Relaxed point defects in Bi7O9Cs3Te3 (P63)

Each is one defect in a periodic cell, named by the atoms that it adds and removes. Nearby atoms may have rearranged, and its site needn't be the most stable one. Unless it was free, the lattice is the bulk crystal's, which may come from another functional.

One Bi vacancy (Bi27Cs12O36Te12, net moment 1 μB), relaxed in r2SCAN:
87
Lattice="0 0 11.7954 15.9538 0 0 -7.9769 13.8164 0" pbc="T T T"
O 5.017 0.912 0.116
O 12.681 3.879 0.108
O 1.695 4.755 0.103
O 6.249 9.03 0.12
O 2.928 12.964 0.15
O -4.72 9.886 0.151
Te 5.454 5.189 1.426
Te 8.557 3.865 1.453
Te 9.74 6.34 1.451
Cs 12.56 1.275 1.596
Cs 2.771 2.321 1.591
O -0.833 4.633 1.576
Bi -2.866 5.354 1.553
Bi 0.812 5.907 1.596
Bi 4.779 8.594 1.558
Bi -3.258 10.111 1.615
Cs 8.556 10.247 1.598
O 4.354 10.746 1.577
Bi 2.44 11.546 1.615
O -3.488 12.213 1.573
Bi -1.929 13.614 1.552
O 5.109 0.903 3.057
O 12.634 3.947 3.055
O 1.684 4.735 3.072
O 6.198 8.957 3.068
O -4.731 9.953 3.064
O 2.982 12.938 3.072
Te -1.8 7.313 4.383
Te 2.531 8.655 4.428
Te -0.797 11.714 4.439
O 11.429 1.676 4.46
Bi 5.584 2.309 4.547
O 3.637 3.038 4.493
Cs -0.654 3.528 4.526
Bi 11.167 3.759 4.527
Bi 3.194 5.137 4.474
Bi 7.135 7.793 4.523
Bi 10.811 8.495 4.544
O 8.765 9.109 4.479
Cs 5.249 11.453 4.517
Cs -4.606 12.638 4.532
Bi 9.913 0.182 4.556
Bi -0.024 9.203 5.597
O 4.982 0.939 5.997
O 12.652 3.867 5.994
O 1.781 4.784 6.001
O 6.264 8.988 6.001
O -4.761 9.935 6.019
O 2.974 12.961 6.03
Te 8.742 2.085 7.413
O -0.808 4.629 7.43
Te 5.427 5.162 7.388
Bi -2.84 5.318 7.44
Te 9.771 6.534 7.387
O -3.588 12.231 7.45
Cs 12.587 1.267 7.481
Cs 2.711 2.306 7.466
Bi 0.848 5.907 7.492
Bi 4.789 8.654 7.455
Bi -3.302 10.169 7.502
Cs 8.546 10.27 7.487
O 4.376 10.783 7.462
Bi 2.452 11.565 7.514
Bi -1.964 13.647 7.451
Bi 7.984 4.613 8.558
O 12.698 3.907 8.948
O 4.985 0.885 8.956
O 1.708 4.743 8.965
O 6.207 8.992 8.973
O -4.754 10.001 8.978
O 3.02 12.934 8.986
Te -1.799 7.3 10.303
Te 2.534 8.651 10.274
Te -0.793 11.712 10.281
Bi 9.916 0.192 10.409
Bi 5.518 2.279 10.412
O 3.577 3.007 10.409
Cs -0.628 3.512 10.426
Bi 11.227 3.746 10.429
Bi 10.813 8.494 10.403
O 8.771 9.146 10.445
Cs -4.628 12.617 10.442
O 11.463 1.662 10.468
Bi 3.184 5.124 10.459
Bi 7.131 7.845 10.459
Cs 5.242 11.479 10.469
Bi -0.009 9.214 11.461
